Relaxed structures: Fm-3m LiH(100) on I-42m Cu2CdSnTe4(001)

5 cells of LiH(100) on 1 of Cu2CdSnTe4(001), with [031] along [100]; the film is strained by −1.5% and −1.5% in the plane and +0.8% along its normal. The learned potential PET-MAD placed the film on the substrate, for up to three pairs of terminations. DFT then relaxed up to 6 Å on each side of the interface, with the rest of the substrate held and the rest of the film rigid, and the same atoms of each slab alone.

The interface (4 Cd, 8 Cu, 45 H, 45 Li, 4 Sn and 16 Te atoms), relaxed in r2SCAN+rVV10:
122
Lattice="6.2137 0 0 0 6.2137 0 0 0 56" pbc="T T F"
Cu 3.115 0.028 7.589
Te 4.884 1.679 7.583
Te 1.371 4.562 7.583
Cd 3.104 3.095 9.291
Sn 6.209 6.207 9.363
Te 1.55 1.54 11.1
Te 4.655 4.668 11.099
Cu 3.107 0 12.426
Cu 0 3.107 12.426
Te 4.648 1.566 13.76
Te 1.566 4.648 13.76
Cd 0 0 15.514
Sn 3.107 3.107 15.514
Te 1.566 1.566 17.268
Te 4.648 4.648 17.268
Cu 3.107 0 18.602
Cu 0 3.107 18.602
Te 4.673 1.541 19.936
Te 1.541 4.673 19.936
Sn 0 0 21.689
Cd 3.107 3.107 21.689
Te 1.541 1.541 23.443
Te 4.673 4.673 23.443
Cu 3.107 0 24.777
Cu 0 3.107 24.777
Te 4.663 1.551 26.09
Te 1.549 4.659 26.09
Sn 3.099 3.098 27.795
Cd 6.2 6.199 27.878
Te 1.672 1.499 29.566
Te 4.531 4.679 29.577
Cu 6.194 3.069 30.569
H 6.181 3.048 32.188
Li 1.898 2.387 32.423
Li 4.257 3.708 32.425
Li 3.078 6.154 32.392
H 1.2 0.549 32.548
Li 5.543 1.127 32.523
H 3.733 1.805 32.498
H 2.421 4.289 32.493
Li 0.609 4.969 32.528
H 4.953 5.546 32.561
Li 1.228 0.572 34.476
H 5.571 1.209 34.471
Li 3.699 1.801 34.457
H 1.814 2.434 34.462
H 4.337 3.657 34.464
Li 2.453 4.29 34.457
H 0.582 4.883 34.471
Li 4.923 5.521 34.478
H 3.075 6.153 34.496
Li 6.182 3.046 34.576
H 1.208 0.561 36.484
Li 5.556 1.173 36.494
H 3.698 1.805 36.484
Li 1.843 2.422 36.492
H 6.182 3.045 36.487
Li 4.307 3.667 36.492
H 2.452 4.285 36.484
Li 0.594 4.917 36.494
H 4.942 5.529 36.484
Li 3.075 6.152 36.477
Li 1.211 0.559 38.496
H 5.56 1.181 38.496
Li 3.696 1.802 38.496
H 1.832 2.423 38.496
Li 6.182 3.045 38.496
H 4.317 3.666 38.496
Li 2.453 4.287 38.496
H 0.589 4.909 38.496
Li 4.939 5.53 38.496
H 3.075 6.152 38.496
H 1.211 0.559 40.506
Li 5.56 1.181 40.506
H 3.696 1.802 40.506
Li 1.832 2.423 40.506
H 6.182 3.045 40.506
Li 4.317 3.666 40.506
H 2.453 4.287 40.506
Li 0.589 4.909 40.506
H 4.939 5.53 40.506
Li 3.075 6.152 40.506
Li 1.211 0.559 42.517
H 5.56 1.181 42.517
Li 3.696 1.802 42.517
H 1.832 2.423 42.517
Li 6.182 3.045 42.517
H 4.317 3.666 42.517
Li 2.453 4.287 42.517
H 0.589 4.909 42.517
Li 4.939 5.53 42.517
H 3.075 6.152 42.517
H 1.211 0.559 44.527
Li 5.56 1.181 44.527
H 3.696 1.802 44.527
Li 1.832 2.423 44.527
H 6.182 3.045 44.527
Li 4.317 3.666 44.527
H 2.453 4.287 44.527
Li 0.589 4.909 44.527
H 4.939 5.53 44.527
Li 3.075 6.152 44.527
Li 1.209 0.559 46.518
H 5.562 1.181 46.516
Li 3.695 1.802 46.518
H 1.834 2.424 46.516
Li 6.18 3.045 46.518
H 4.319 3.667 46.516
Li 2.452 4.287 46.518
H 0.591 4.91 46.516
Li 4.938 5.53 46.518
H 3.076 6.152 46.516
Li 5.561 1.179 48.449
Li 1.833 2.422 48.449
Li 4.318 3.665 48.449
Li 0.59 4.907 48.449
Li 3.075 6.15 48.449
H 1.211 0.558 48.511
H 3.697 1.801 48.511
H 6.182 3.044 48.511
H 2.454 4.287 48.511
H 4.94 5.529 48.511

The strained slab of Fm-3m LiH(100) alone (45 H and 45 Li atoms), relaxed in r2SCAN+rVV10:
90
Lattice="6.2137 0 0 0 6.2137 0 0 0 30.24" pbc="T T F"
H 1.206 0.552 7.109
H 3.692 1.795 7.108
H 6.177 3.037 7.109
H 2.449 4.28 7.108
H 4.934 5.523 7.109
Li 5.556 1.173 7.156
Li 1.828 2.416 7.156
Li 4.314 3.659 7.156
Li 0.585 4.901 7.157
Li 3.071 6.144 7.156
Li 1.206 0.553 9.106
H 5.556 1.173 9.111
Li 3.691 1.795 9.106
H 1.827 2.416 9.112
Li 6.177 3.038 9.107
H 4.313 3.659 9.111
Li 2.448 4.28 9.107
H 0.585 4.902 9.112
Li 4.934 5.524 9.106
H 3.07 6.145 9.112
H 1.206 0.552 11.104
Li 5.556 1.174 11.103
H 3.692 1.795 11.105
Li 1.827 2.416 11.103
H 6.177 3.038 11.104
Li 4.313 3.659 11.103
H 2.449 4.281 11.105
Li 0.584 4.902 11.103
H 4.935 5.524 11.105
Li 3.07 6.144 11.104
Li 1.206 0.553 13.094
H 5.556 1.174 13.094
Li 3.692 1.795 13.094
H 1.827 2.417 13.094
Li 6.177 3.038 13.094
H 4.313 3.659 13.094
Li 2.449 4.281 13.094
H 0.585 4.902 13.094
Li 4.934 5.524 13.094
H 3.07 6.145 13.094
H 1.206 0.553 15.104
Li 5.556 1.174 15.104
H 3.692 1.795 15.104
Li 1.827 2.417 15.104
H 6.177 3.038 15.104
Li 4.313 3.659 15.104
H 2.449 4.281 15.104
Li 0.585 4.902 15.104
H 4.934 5.524 15.104
Li 3.07 6.145 15.104
Li 1.206 0.553 17.115
H 5.556 1.174 17.115
Li 3.692 1.795 17.115
H 1.827 2.417 17.115
Li 6.177 3.038 17.115
H 4.313 3.659 17.115
Li 2.449 4.281 17.115
H 0.585 4.902 17.115
Li 4.934 5.524 17.115
H 3.07 6.145 17.115
H 1.206 0.553 19.125
Li 5.556 1.174 19.125
H 3.692 1.795 19.125
Li 1.827 2.417 19.125
H 6.177 3.038 19.125
Li 4.313 3.659 19.125
H 2.449 4.281 19.125
Li 0.585 4.902 19.125
H 4.934 5.524 19.125
Li 3.07 6.145 19.125
Li 1.205 0.553 21.116
H 5.557 1.175 21.114
Li 3.69 1.795 21.116
H 1.829 2.417 21.114
Li 6.176 3.038 21.116
H 4.315 3.66 21.114
Li 2.447 4.281 21.116
H 0.586 4.903 21.114
Li 4.933 5.524 21.116
H 3.072 6.146 21.114
Li 5.556 1.173 23.047
Li 1.828 2.416 23.047
Li 4.313 3.658 23.047
Li 0.585 4.901 23.047
Li 3.071 6.144 23.047
H 1.207 0.552 23.109
H 3.692 1.794 23.109
H 6.178 3.037 23.109
H 2.45 4.28 23.109
H 4.935 5.523 23.109
